Relaxed structures from a DFT study of the Mo-terminated A15 Mo3Al(001) / 7 atomic planes of N-terminated rock-salt TiN(111) / Mo-terminated A15 Mo3Al(001) junction

They can include metastable forms and reference structures, such as a clean host or a free molecule. Learned potentials proposed many of the starting structures, and made any amorphous part.

The stack (Al26Mo78N40Ti30), relaxed in r2SCAN under constraints:
174
Lattice="5.0252 0 0 0 14.88 0 0 0 42" pbc="T T F"
Al 0 0.147 6.5
Mo 2.513 1.385 6.5
Mo 2.513 3.869 6.5
Al 0 5.107 6.5
Mo 2.513 6.345 6.5
Mo 2.513 8.829 6.5
Al 0 10.067 6.5
Mo 2.513 11.305 6.5
Mo 2.513 13.789 6.5
Mo 0 2.627 7.731
Mo 0 7.587 7.731
Mo 0 12.547 7.731
Mo 1.257 0.147 8.96
Mo 3.768 0.147 8.96
Al 2.513 2.627 8.96
Mo 1.257 5.107 8.96
Mo 3.768 5.107 8.96
Al 2.513 7.587 8.96
Mo 1.257 10.067 8.96
Mo 3.768 10.067 8.96
Al 2.513 12.547 8.96
Mo 5.024 2.647 10.189
Mo 5.023 7.567 10.189
Mo 0.003 12.547 10.216
Al 5.022 0.146 11.312
Al 5.02 10.068 11.313
Mo 2.514 1.403 11.408
Mo 2.512 3.864 11.427
Al 0.001 5.107 11.404
Mo 2.51 6.351 11.429
Mo 2.511 8.812 11.409
Mo 2.515 11.314 11.405
Mo 2.515 13.781 11.404
Mo 5.013 2.593 12.806
Mo 5.011 7.623 12.804
Mo 0.024 12.546 12.877
Mo 1.268 0.167 13.637
Mo 1.266 10.049 13.638
Mo 3.762 0.178 13.667
Mo 3.76 10.034 13.67
Mo 1.29 5.109 13.777
Mo 3.712 5.107 13.753
Al 2.486 2.647 13.975
Al 2.484 7.568 13.978
Al 2.536 12.547 14.035
Mo 4.932 2.231 15.546
Mo 4.933 7.986 15.554
Mo 4.933 14.046 15.847
Mo 4.934 11.043 15.852
Mo 2.322 0.608 15.999
Mo 2.324 9.601 16
Al 0.019 5.111 16.127
N 4.153 0.668 17.029
N 4.152 9.544 17.037
N 1.561 2.136 17.074
N 4.182 3.653 17.082
N 4.178 6.564 17.088
N 1.557 8.078 17.078
N 1.592 11.075 17.146
N 4.126 12.541 17.116
N 1.597 14.01 17.137
N 1.557 5.11 17.233
Ti 3.316 2.189 18.166
Ti 3.227 5.106 18.225
Ti 3.311 8.028 18.18
Ti 0.828 12.552 18.237
Ti 0.752 0.633 18.33
Ti 0.838 3.553 18.26
Ti 0.829 6.659 18.269
Ti 0.752 9.57 18.341
Ti 3.281 11.089 18.283
Ti 3.29 13.996 18.278
N 2.452 0.648 19.494
N 4.944 2.138 19.527
N 2.48 3.616 19.495
N 4.971 5.109 19.539
N 2.47 6.6 19.511
N 4.937 8.076 19.533
N 2.451 9.566 19.5
N 4.955 11.07 19.539
N 2.463 12.543 19.535
N 4.952 14.02 19.517
Ti 4.125 0.656 20.723
Ti 4.16 12.552 20.745
Ti 1.643 2.158 20.757
Ti 4.125 3.62 20.751
Ti 1.619 5.103 20.762
Ti 4.132 6.599 20.751
Ti 1.625 8.082 20.762
Ti 4.107 9.544 20.757
Ti 1.625 11.046 20.79
Ti 1.591 14.03 20.768
N 0.795 0.633 21.975
N 3.299 2.136 22.013
N 0.813 3.627 21.981
N 3.28 5.102 22.003
N 0.779 6.593 21.975
N 3.27 8.086 22.019
N 0.807 9.564 21.986
N 3.298 11.054 22.019
N 0.798 12.562 21.996
N 3.287 14.039 21.978
Ti 2.47 0.613 23.23
Ti 4.999 2.132 23.172
Ti 4.921 5.043 23.245
Ti 4.999 11.069 23.183
Ti 2.461 12.586 23.236
Ti 2.44 3.674 23.333
Ti 2.523 6.597 23.288
Ti 4.912 8.149 23.253
Ti 2.435 9.513 23.347
Ti 4.922 14.03 23.277
N 4.194 6.592 24.281
N 4.158 0.627 24.367
N 4.193 3.625 24.435
N 1.572 5.138 24.425
N 1.569 8.049 24.432
N 4.19 9.567 24.44
N 4.153 12.572 24.377
N 1.625 14.041 24.397
N 1.599 2.158 24.477
N 1.597 11.034 24.485
Al 0.706 6.591 25.387
Mo 3.427 2.101 25.514
Mo 3.429 11.094 25.514
Mo 0.817 0.66 25.661
Mo 0.818 12.536 25.666
Mo 0.818 3.716 25.96
Mo 0.819 9.471 25.968
Al 3.266 4.135 27.536
Al 3.264 9.056 27.539
Al 3.214 14.035 27.479
Mo 4.461 6.594 27.736
Mo 1.99 1.668 27.843
Mo 2.039 6.596 27.761
Mo 1.989 11.524 27.847
Mo 4.485 1.653 27.876
Mo 4.483 11.536 27.876
Mo 0.701 14.036 28.637
Mo 0.74 4.079 28.709
Mo 0.738 9.109 28.708
Mo 3.236 0.389 30.109
Mo 3.24 2.89 30.106
Mo 3.24 5.352 30.085
Al 0.725 6.595 30.111
Mo 3.239 7.838 30.087
Mo 3.237 10.3 30.106
Mo 3.236 12.801 30.11
Al 0.73 1.634 30.201
Al 0.729 11.556 30.202
Mo 0.728 4.136 31.325
Mo 0.727 9.055 31.325
Mo 0.723 14.035 31.298
Mo 1.983 1.635 32.554
Mo 4.494 1.635 32.554
Al 3.238 4.115 32.554
Mo 1.983 6.595 32.554
Mo 4.494 6.595 32.554
Al 3.238 9.075 32.554
Mo 1.983 11.555 32.554
Mo 4.494 11.555 32.554
Al 3.238 14.035 32.554
Mo 0.725 4.115 33.783
Mo 0.725 9.075 33.783
Mo 0.725 14.035 33.783
Mo 3.238 0.397 35.015
Al 0.725 1.635 35.015
Mo 3.238 2.873 35.015
Mo 3.238 5.357 35.015
Al 0.725 6.595 35.015
Mo 3.238 7.833 35.015
Mo 3.238 10.317 35.015
Al 0.725 11.555 35.015
Mo 3.238 12.793 35.015

The stack (Al26Mo78N40Ti30), relaxed in r2SCAN under constraints:
174
Lattice="5.0252 0 0 0 14.88 0 0 0 42" pbc="T T F"
Al 0 0 6.5
Mo 2.513 1.238 6.5
Mo 2.513 3.722 6.5
Al 0 4.96 6.5
Mo 2.513 6.198 6.5
Mo 2.513 8.682 6.5
Al 0 9.92 6.5
Mo 2.513 11.158 6.5
Mo 2.513 13.642 6.5
Mo 0 2.48 7.731
Mo 0 7.44 7.731
Mo 0 12.4 7.731
Mo 1.257 0 8.96
Mo 3.768 0 8.96
Al 2.513 2.48 8.96
Mo 1.257 4.96 8.96
Mo 3.768 4.96 8.96
Al 2.513 7.44 8.96
Mo 1.257 9.92 8.96
Mo 3.768 9.92 8.96
Al 2.513 12.4 8.96
Mo 0 2.485 10.215
Mo 5.023 7.45 10.208
Mo 5.024 12.381 10.17
Al 0.002 0.003 11.309
Al 5.014 4.965 11.32
Mo 2.518 1.246 11.403
Mo 2.51 3.711 11.408
Mo 2.509 6.216 11.418
Al 0.001 9.907 11.403
Mo 2.511 11.147 11.414
Mo 2.515 13.627 11.378
Mo 2.516 8.676 11.473
Mo 5.019 12.401 12.739
Mo 0.016 2.456 12.87
Mo 5.006 7.434 12.883
Mo 1.253 4.956 13.634
Mo 1.265 14.832 13.641
Mo 3.752 4.966 13.675
Mo 3.767 14.829 13.663
Mo 3.736 9.947 13.797
Mo 1.267 9.955 13.809
Al 2.504 12.404 13.83
Al 2.528 2.466 14.032
Al 2.482 7.445 14.033
Mo 4.922 12.573 15.463
Mo 4.884 6.814 15.691
Mo 4.928 3.75 15.813
Mo 4.896 0.752 15.891
Mo 2.309 5.199 15.988
Mo 2.324 14.21 15.972
Al 2.448 10.974 16.055
N 4.134 5.234 17.023
N 1.552 12.566 16.987
N 1.569 0.775 17.149
N 4.106 2.257 17.113
N 1.571 3.713 17.134
N 1.55 6.73 17.056
N 4.14 8.182 17.094
N 4.047 11.221 17.092
N 4.116 14.119 17.06
N 1.639 9.748 17.217
Ti 0.833 8.218 18.113
Ti 0.806 2.248 18.238
Ti 3.279 6.732 18.201
Ti 3.35 9.58 18.225
Ti 0.709 11.168 18.225
Ti 3.253 0.793 18.275
Ti 3.266 3.689 18.266
Ti 0.74 5.226 18.323
Ti 3.259 12.66 18.318
Ti 0.727 14.117 18.294
N 4.928 0.763 19.527
N 2.443 2.252 19.532
N 4.937 3.723 19.526
N 2.43 5.217 19.496
N 4.932 6.727 19.488
N 2.448 8.193 19.482
N 4.968 9.688 19.499
N 2.439 11.189 19.518
N 4.924 12.652 19.53
N 2.407 14.16 19.517
Ti 4.093 5.239 20.725
Ti 1.592 6.726 20.719
Ti 4.14 8.189 20.716
Ti 1.618 9.72 20.742
Ti 1.602 0.748 20.771
Ti 4.122 2.254 20.778
Ti 1.596 3.713 20.786
Ti 4.107 11.194 20.764
Ti 1.572 12.667 20.768
Ti 4.084 14.133 20.753
N 3.249 0.763 22.018
N 0.792 2.236 21.997
N 3.281 3.732 22.013
N 0.772 5.241 21.963
N 3.27 6.716 21.958
N 0.786 8.188 21.964
N 3.288 9.686 21.992
N 0.787 11.176 21.976
N 3.243 12.661 22.011
N 0.751 14.154 21.978
Ti 4.894 0.828 23.246
Ti 4.98 3.736 23.188
Ti 2.461 5.262 23.215
Ti 2.452 8.157 23.205
Ti 4.985 9.682 23.164
Ti 2.404 2.193 23.342
Ti 4.909 6.713 23.254
Ti 2.417 11.223 23.314
Ti 4.902 12.588 23.254
Ti 2.509 14.145 23.312
N 4.172 14.144 24.283
N 1.55 0.722 24.431
N 4.165 2.243 24.439
N 4.135 5.257 24.364
N 1.602 6.714 24.38
N 4.136 8.176 24.354
N 4.176 11.171 24.432
N 1.55 12.692 24.431
N 1.585 3.721 24.475
N 1.587 9.708 24.468
Al 0.683 14.149 25.388
Mo 3.412 3.778 25.51
Mo 3.418 9.647 25.508
Mo 0.799 8.223 25.649
Mo 0.795 5.21 25.652
Mo 0.79 2.153 25.963
Mo 0.801 11.269 25.961
Al 3.24 1.736 27.534
Al 3.181 6.713 27.472
Al 3.245 11.691 27.532
Mo 4.438 14.154 27.736
Mo 1.962 4.204 27.839
Mo 1.967 9.226 27.838
Mo 2.017 14.153 27.76
Mo 4.459 4.219 27.87
Mo 4.463 9.209 27.871
Mo 0.67 6.715 28.636
Mo 0.714 1.789 28.704
Mo 0.718 11.637 28.705
Mo 3.214 0.518 30.083
Mo 3.212 2.979 30.101
Mo 3.209 5.48 30.105
Mo 3.21 7.947 30.104
Mo 3.214 10.449 30.101
Mo 3.215 12.91 30.082
Al 0.701 14.155 30.108
Al 0.703 4.235 30.196
Al 0.705 9.193 30.197
Mo 0.702 1.735 31.321
Mo 0.696 6.714 31.294
Mo 0.703 11.695 31.321
Al 3.212 1.754 32.549
Mo 1.957 4.234 32.549
Mo 4.468 4.234 32.549
Al 3.212 6.714 32.549
Mo 1.957 9.194 32.549
Mo 4.468 9.194 32.549
Al 3.212 11.674 32.549
Mo 1.957 14.154 32.549
Mo 4.468 14.154 32.549
Mo 0.7 1.754 33.778
Mo 0.7 6.714 33.778
Mo 0.7 11.674 33.778
Mo 3.212 0.512 35.01
Mo 3.212 2.996 35.01
Al 0.7 4.234 35.01
Mo 3.212 5.472 35.01
Mo 3.212 7.956 35.01
Al 0.7 9.194 35.01
Mo 3.212 10.432 35.01
Mo 3.212 12.916 35.01
Al 0.7 14.154 35.01

The stack (Al26Mo78N40Ti30), relaxed in r2SCAN under constraints:
174
Lattice="5.0252 0 0 0 14.88 0 0 0 42" pbc="T T F"
Al 0 0.147 6.5
Mo 2.513 1.385 6.5
Mo 2.513 3.869 6.5
Al 0 5.107 6.5
Mo 2.513 6.345 6.5
Mo 2.513 8.829 6.5
Al 0 10.067 6.5
Mo 2.513 11.305 6.5
Mo 2.513 13.789 6.5
Mo 0 2.627 7.731
Mo 0 7.587 7.731
Mo 0 12.547 7.731
Mo 1.257 0.147 8.96
Mo 3.768 0.147 8.96
Al 2.513 2.627 8.96
Mo 1.257 5.107 8.96
Mo 3.768 5.107 8.96
Al 2.513 7.587 8.96
Mo 1.257 10.067 8.96
Mo 3.768 10.067 8.96
Al 2.513 12.547 8.96
Mo 5.023 2.647 10.189
Mo 5.022 7.566 10.189
Mo 0.003 12.548 10.216
Al 5.022 0.147 11.313
Al 5.02 10.068 11.313
Mo 2.513 1.403 11.409
Mo 2.511 3.864 11.428
Al 0 5.107 11.405
Mo 2.509 6.351 11.429
Mo 2.511 8.812 11.409
Mo 2.515 11.314 11.405
Mo 2.515 13.781 11.405
Mo 5.011 2.594 12.807
Mo 5.009 7.624 12.806
Mo 0.028 12.546 12.873
Mo 1.266 0.166 13.639
Mo 1.263 10.051 13.637
Mo 3.761 0.18 13.67
Mo 3.759 10.036 13.671
Mo 1.288 5.109 13.78
Mo 3.711 5.107 13.753
Al 2.484 2.648 13.976
Al 2.483 7.569 13.979
Al 2.542 12.547 14.036
Mo 4.926 2.238 15.544
Mo 4.928 7.991 15.551
Mo 4.93 11.04 15.855
Mo 4.925 14.057 15.854
Mo 2.314 0.615 16.003
Mo 2.311 9.609 15.999
Al 0.007 5.115 16.132
N 4.146 0.679 17.032
N 4.141 9.551 17.036
N 1.553 2.144 17.074
N 4.172 3.657 17.089
N 4.173 6.573 17.092
N 1.551 8.086 17.081
N 1.59 11.086 17.148
N 4.123 12.55 17.121
N 1.592 14.018 17.142
N 1.548 5.117 17.241
Ti 3.305 2.193 18.176
Ti 3.223 5.111 18.239
Ti 3.305 8.033 18.201
Ti 0.824 12.559 18.243
Ti 0.742 0.644 18.327
Ti 0.828 3.558 18.266
Ti 0.823 6.663 18.264
Ti 0.737 9.578 18.338
Ti 3.277 11.102 18.275
Ti 3.28 14.011 18.29
N 2.445 0.651 19.497
N 4.938 2.149 19.535
N 2.47 3.623 19.506
N 4.956 5.116 19.542
N 2.461 6.604 19.516
N 4.937 8.076 19.536
N 2.455 9.576 19.506
N 4.953 11.082 19.536
N 2.457 12.553 19.539
N 4.948 14.023 19.53
Ti 4.125 0.67 20.73
Ti 1.615 8.092 20.749
Ti 4.132 9.563 20.748
Ti 1.647 2.148 20.75
Ti 4.118 3.635 20.763
Ti 1.593 5.113 20.764
Ti 4.119 6.616 20.77
Ti 1.626 11.054 20.787
Ti 4.142 12.538 20.765
Ti 1.588 14.049 20.771
N 0.789 0.639 21.985
N 3.293 2.136 22.008
N 0.793 3.637 21.994
N 3.283 5.103 22.009
N 0.758 6.597 22.011
N 3.283 8.098 21.996
N 0.795 9.563 21.986
N 3.309 11.071 22.015
N 0.794 12.558 22.011
N 3.278 14.051 21.988
Ti 4.983 2.136 23.176
Ti 2.464 9.568 23.207
Ti 4.993 11.032 23.24
Ti 2.454 0.614 23.251
Ti 2.457 3.64 23.286
Ti 2.377 6.488 23.277
Ti 5.017 8.079 23.29
Ti 2.457 12.586 23.258
Ti 4.912 14.035 23.285
Ti 4.897 5.135 23.384
N 4.085 6.651 24.294
N 4.153 0.64 24.374
N 4.18 3.642 24.441
N 1.588 5.089 24.406
N 1.676 8.124 24.423
N 4.152 12.57 24.376
N 1.618 14.061 24.408
N 1.588 2.157 24.485
N 4.168 9.471 24.532
N 1.601 11.025 24.464
Mo 3.412 2.124 25.529
Al 3.274 7.872 25.459
Mo 3.395 11.118 25.538
Mo 0.833 12.555 25.634
Mo 0.791 0.674 25.699
Mo 0.843 3.725 25.802
Mo 0.8 9.482 26.058
Al 3.24 4.37 27.478
Al 3.199 14.274 27.483
Mo 1.987 6.872 27.722
Mo 4.458 6.877 27.708
Al 3.218 9.325 27.684
Mo 1.974 1.896 27.84
Mo 4.472 1.886 27.883
Mo 1.958 11.755 27.855
Mo 4.457 11.753 27.873
Mo 0.717 4.361 28.637
Mo 0.686 14.263 28.646
Mo 0.702 9.323 28.775
Mo 3.208 5.601 30.043
Mo 3.213 0.636 30.105
Mo 3.214 3.142 30.096
Al 0.697 6.834 30.114
Mo 3.211 8.072 30.103
Mo 3.208 10.552 30.135
Mo 3.204 13.052 30.111
Al 0.71 1.891 30.194
Al 0.694 11.81 30.206
Mo 0.7 4.376 31.307
Mo 0.699 9.309 31.345
Mo 0.697 14.291 31.299
Mo 1.955 1.886 32.554
Mo 4.466 1.886 32.554
Al 3.21 4.366 32.554
Mo 1.955 6.846 32.554
Mo 4.466 6.846 32.554
Al 3.21 9.326 32.554
Mo 1.955 11.806 32.554
Mo 4.466 11.806 32.554
Al 3.21 14.286 32.554
Mo 0.698 4.366 33.783
Mo 0.698 9.326 33.783
Mo 0.698 14.286 33.783
Mo 3.21 0.648 35.014
Al 0.698 1.886 35.014
Mo 3.21 3.124 35.014
Mo 3.21 5.608 35.014
Al 0.698 6.846 35.014
Mo 3.21 8.084 35.014
Mo 3.21 10.568 35.014
Al 0.698 11.806 35.014
Mo 3.21 13.044 35.014

The stack (Al26Mo78N40Ti30), relaxed in r2SCAN under constraints:
174
Lattice="5.0252 0 0 0 14.88 0 0 0 42" pbc="T T F"
Al 0.004 0.002 6.5
Mo 2.517 1.24 6.5
Mo 2.517 3.724 6.5
Al 0.004 4.962 6.5
Mo 2.517 6.2 6.5
Mo 2.517 8.684 6.5
Al 0.004 9.922 6.5
Mo 2.517 11.16 6.5
Mo 2.517 13.644 6.5
Mo 0.004 2.482 7.731
Mo 0.004 7.442 7.731
Mo 0.004 12.402 7.731
Mo 1.262 0.002 8.96
Mo 3.772 0.002 8.96
Al 2.517 2.482 8.96
Mo 1.262 4.962 8.96
Mo 3.772 4.962 8.96
Al 2.517 7.442 8.96
Mo 1.262 9.922 8.96
Mo 3.772 9.922 8.96
Al 2.517 12.402 8.96
Mo 0.003 2.491 10.208
Mo 0.003 7.423 10.169
Mo 0.004 12.407 10.216
Al 5.018 0.005 11.32
Al 0.006 9.925 11.308
Mo 2.514 1.258 11.417
Al 0.006 4.949 11.402
Mo 2.516 6.188 11.413
Mo 2.52 8.668 11.379
Mo 2.521 11.168 11.405
Mo 2.513 13.633 11.408
Mo 2.521 3.719 11.471
Mo 0.001 7.442 12.738
Mo 5.012 2.479 12.88
Mo 0.013 12.376 12.878
Mo 1.258 0.003 13.631
Mo 1.27 9.869 13.641
Mo 3.756 0.011 13.671
Mo 3.769 9.869 13.661
Mo 1.272 4.997 13.809
Mo 3.743 4.988 13.796
Al 2.511 7.442 13.832
Al 2.489 2.488 14.033
Al 2.524 12.389 14.033
Mo 4.933 7.606 15.462
Mo 4.891 1.851 15.703
Mo 4.944 13.663 15.803
Mo 4.908 10.681 15.881
Mo 2.324 0.241 15.983
Mo 2.344 9.238 15.972
Al 2.458 6.007 16.059
N 4.145 0.274 17.023
N 1.563 7.596 16.989
N 1.553 1.764 17.061
N 4.146 3.216 17.094
N 4.055 6.255 17.094
N 4.129 9.154 17.055
N 1.574 10.683 17.144
N 4.112 12.174 17.104
N 1.579 13.636 17.13
N 1.647 4.78 17.217
Ti 0.837 3.26 18.113
Ti 3.272 1.768 18.202
Ti 3.353 4.614 18.237
Ti 0.711 6.207 18.226
Ti 0.816 12.164 18.227
Ti 0.748 0.253 18.328
Ti 3.271 7.698 18.325
Ti 0.74 9.145 18.279
Ti 3.259 10.707 18.267
Ti 3.282 13.601 18.258
N 2.436 0.257 19.495
N 4.944 1.755 19.503
N 2.461 3.225 19.488
N 4.974 4.727 19.501
N 2.438 6.225 19.531
N 4.923 7.685 19.528
N 2.418 9.192 19.508
N 4.939 10.673 19.524
N 2.449 12.17 19.523
N 4.938 13.643 19.51
Ti 4.085 0.276 20.741
Ti 1.631 1.778 20.74
Ti 4.163 3.227 20.732
Ti 1.614 4.717 20.722
Ti 4.139 12.174 20.743
Ti 4.104 6.218 20.776
Ti 1.555 7.708 20.765
Ti 4.087 9.157 20.757
Ti 1.632 10.659 20.756
Ti 1.578 13.64 20.754
N 0.778 0.261 21.974
N 3.3 1.743 21.989
N 0.795 3.25 21.969
N 3.28 4.709 21.967
N 0.744 6.208 21.996
N 3.257 7.71 22.009
N 0.774 9.18 21.994
N 3.281 10.678 22.002
N 0.78 12.172 21.987
N 3.269 13.644 21.974
Ti 2.459 0.228 23.23
Ti 4.978 1.789 23.217
Ti 2.447 3.237 23.172
Ti 4.969 10.681 23.169
Ti 2.436 12.214 23.239
Ti 5.006 4.728 23.271
Ti 2.364 6.321 23.26
Ti 2.446 9.167 23.295
Ti 4.902 13.651 23.27
Ti 4.881 7.675 23.384
N 4.071 6.155 24.28
N 4.144 0.251 24.353
N 1.588 1.781 24.442
N 1.663 4.68 24.403
N 1.572 7.719 24.403
N 4.165 9.171 24.436
N 4.139 12.179 24.368
N 1.606 13.641 24.393
N 4.155 3.339 24.508
N 1.573 10.661 24.474
Al 3.26 4.928 25.439
Mo 3.374 1.697 25.526
Mo 3.394 10.694 25.514
Mo 0.81 0.254 25.615
Mo 0.773 12.151 25.694
Mo 0.827 9.083 25.794
Mo 0.785 3.329 26.035
Al 3.229 8.447 27.464
Al 3.194 13.427 27.464
Al 3.208 3.493 27.666
Mo 1.975 5.947 27.701
Mo 4.446 5.939 27.688
Mo 1.949 1.066 27.837
Mo 1.962 10.924 27.826
Mo 4.448 1.066 27.856
Mo 4.46 10.932 27.866
Mo 0.706 8.456 28.618
Mo 0.68 13.44 28.619
Mo 0.692 3.493 28.759
Mo 3.197 7.216 30.026
Mo 3.198 2.267 30.119
Mo 3.202 4.747 30.084
Al 0.687 5.986 30.095
Mo 3.204 9.677 30.08
Mo 3.205 12.182 30.089
Mo 3.197 14.648 30.093
Al 0.687 1.01 30.189
Al 0.701 10.93 30.178
Mo 0.69 3.512 31.328
Mo 0.69 8.444 31.29
Mo 0.689 13.408 31.282
Mo 1.946 1.013 32.537
Mo 4.457 1.013 32.537
Al 3.201 3.493 32.537
Mo 1.946 5.973 32.537
Mo 4.457 5.973 32.537
Al 3.201 8.453 32.537
Mo 1.946 10.933 32.537
Mo 4.457 10.933 32.537
Al 3.201 13.413 32.537
Mo 0.689 3.493 33.766
Mo 0.689 8.453 33.766
Mo 0.689 13.413 33.766
Al 0.689 1.013 34.998
Mo 3.201 2.251 34.998
Mo 3.201 4.735 34.998
Al 0.689 5.973 34.998
Mo 3.201 7.211 34.998
Mo 3.201 9.695 34.998
Al 0.689 10.933 34.998
Mo 3.201 12.171 34.998
Mo 3.201 14.655 34.998

The stack (Al26Mo78N40Ti30), relaxed in r2SCAN under constraints:
174
Lattice="5.0252 0 0 0 14.88 0 0 0 42" pbc="T T F"
Al 0 0.147 6.5
Mo 2.513 1.385 6.5
Mo 2.513 3.869 6.5
Al 0 5.107 6.5
Mo 2.513 6.345 6.5
Mo 2.513 8.829 6.5
Al 0 10.067 6.5
Mo 2.513 11.305 6.5
Mo 2.513 13.789 6.5
Mo 0 2.627 7.731
Mo 0 7.587 7.731
Mo 0 12.547 7.731
Mo 1.257 0.147 8.96
Mo 3.768 0.147 8.96
Al 2.513 2.627 8.96
Mo 1.257 5.107 8.96
Mo 3.768 5.107 8.96
Al 2.513 7.587 8.96
Mo 1.257 10.067 8.96
Mo 3.768 10.067 8.96
Al 2.513 12.547 8.96
Mo 5.024 2.647 10.189
Mo 5.022 7.567 10.188
Mo 0.003 12.547 10.216
Al 5.022 0.146 11.312
Al 5.02 10.068 11.312
Mo 2.514 1.402 11.407
Mo 2.512 3.864 11.427
Al 0.001 5.107 11.403
Mo 2.511 6.35 11.428
Mo 2.511 8.812 11.408
Mo 2.515 11.314 11.406
Mo 2.516 13.781 11.406
Mo 5.013 2.592 12.807
Mo 5.01 7.623 12.805
Mo 0.026 12.546 12.882
Mo 1.268 0.166 13.636
Mo 1.263 10.049 13.636
Mo 3.763 0.18 13.668
Mo 3.712 5.108 13.75
Mo 3.759 10.033 13.668
Mo 1.29 5.107 13.776
Al 2.486 2.646 13.977
Al 2.483 7.567 13.979
Al 2.538 12.548 14.043
Mo 4.939 2.221 15.545
Mo 4.933 7.989 15.55
Mo 4.927 11.062 15.842
Mo 4.933 14.036 15.843
Mo 2.321 0.597 15.996
Mo 2.321 9.608 15.996
Al 0.018 5.105 16.122
N 4.145 0.657 17.033
N 4.142 9.554 17.032
N 1.562 2.128 17.078
N 4.184 3.647 17.072
N 4.18 6.563 17.082
N 1.559 8.075 17.071
N 1.577 11.08 17.138
N 4.114 12.548 17.122
N 1.593 14.007 17.141
N 1.557 5.11 17.229
Ti 3.318 2.197 18.174
Ti 3.225 5.097 18.219
Ti 0.828 6.662 18.248
Ti 3.311 8.023 18.182
Ti 0.811 12.55 18.239
Ti 0.743 0.634 18.317
Ti 0.839 3.55 18.262
Ti 0.743 9.565 18.32
Ti 3.261 11.095 18.279
Ti 3.272 13.995 18.308
N 2.452 0.641 19.511
N 4.941 2.134 19.522
N 2.479 3.612 19.483
N 4.974 5.107 19.532
N 2.478 6.601 19.507
N 4.94 8.071 19.519
N 2.438 9.562 19.486
N 4.933 11.067 19.532
N 2.449 12.549 19.529
N 4.958 14.026 19.532
Ti 1.639 2.141 20.728
Ti 4.109 3.617 20.742
Ti 1.636 5.101 20.733
Ti 4.089 9.523 20.725
Ti 4.152 0.656 20.753
Ti 4.164 6.6 20.755
Ti 1.607 8.091 20.768
Ti 1.63 11.07 20.766
Ti 4.121 12.57 20.756
Ti 1.596 14.006 20.802
N 0.791 0.641 22.014
N 3.311 2.138 21.99
N 0.782 3.617 21.976
N 3.317 5.098 21.979
N 0.793 6.596 22.012
N 3.316 8.101 22.003
N 0.773 9.542 21.981
N 3.231 11.051 21.983
N 0.782 12.572 22.007
N 3.317 14.016 22.01
Ti 4.938 11.059 22.998
Ti 2.492 0.636 23.195
Ti 4.988 2.167 23.231
Ti 4.993 5.071 23.221
Ti 2.495 6.604 23.181
Ti 2.42 3.617 23.283
Ti 4.964 8.123 23.32
Ti 4.96 13.981 23.326
Ti 2.407 9.58 23.41
Ti 2.398 12.529 23.418
N 1.508 11.049 24.324
N 1.645 2.154 24.373
N 4.139 3.62 24.403
N 1.652 5.087 24.371
N 4.139 9.601 24.412
N 4.138 12.506 24.421
N 4.127 0.609 24.48
N 4.126 6.629 24.477
N 1.683 8.107 24.47
N 1.685 14.008 24.476
Mo 0.92 0.676 25.53
Mo 0.924 6.562 25.526
Al 4.988 11.048 25.453
Mo 3.333 2.096 25.658
Mo 3.34 5.142 25.66
Mo 3.345 8.192 25.968
Mo 3.341 13.918 25.973
Al 0.697 3.618 27.491
Al 0.731 8.609 27.55
Al 0.73 13.507 27.553
Mo 1.975 11.057 27.692
Mo 1.968 1.108 27.885
Mo 4.495 1.103 27.853
Mo 1.969 6.126 27.884
Mo 4.497 6.135 27.851
Mo 4.508 11.059 27.864
Mo 3.21 3.619 28.651
Mo 3.228 8.558 28.722
Mo 3.227 13.556 28.722
Mo 0.71 2.385 30.12
Mo 0.71 4.852 30.12
Mo 0.711 7.353 30.12
Mo 0.714 9.814 30.096
Mo 0.713 12.303 30.098
Mo 0.71 14.764 30.121
Al 3.229 1.139 30.212
Al 3.23 6.097 30.212
Al 3.19 11.058 30.159
Mo 3.224 3.619 31.312
Mo 3.229 8.593 31.343
Mo 3.229 13.524 31.343
Mo 1.968 1.138 32.57
Mo 4.482 1.138 32.57
Al 0.712 3.618 32.57
Mo 1.968 6.098 32.57
Mo 4.482 6.098 32.57
Al 0.712 8.578 32.57
Mo 1.968 11.058 32.57
Mo 4.482 11.058 32.57
Al 0.712 13.538 32.57
Mo 3.225 3.618 33.799
Mo 3.225 8.578 33.799
Mo 3.225 13.538 33.799
Al 3.225 1.138 35.031
Mo 0.712 2.376 35.031
Mo 0.712 4.86 35.031
Al 3.225 6.098 35.031
Mo 0.712 7.336 35.031
Mo 0.712 9.82 35.031
Al 3.225 11.058 35.031
Mo 0.712 12.296 35.031
Mo 0.712 14.78 35.031
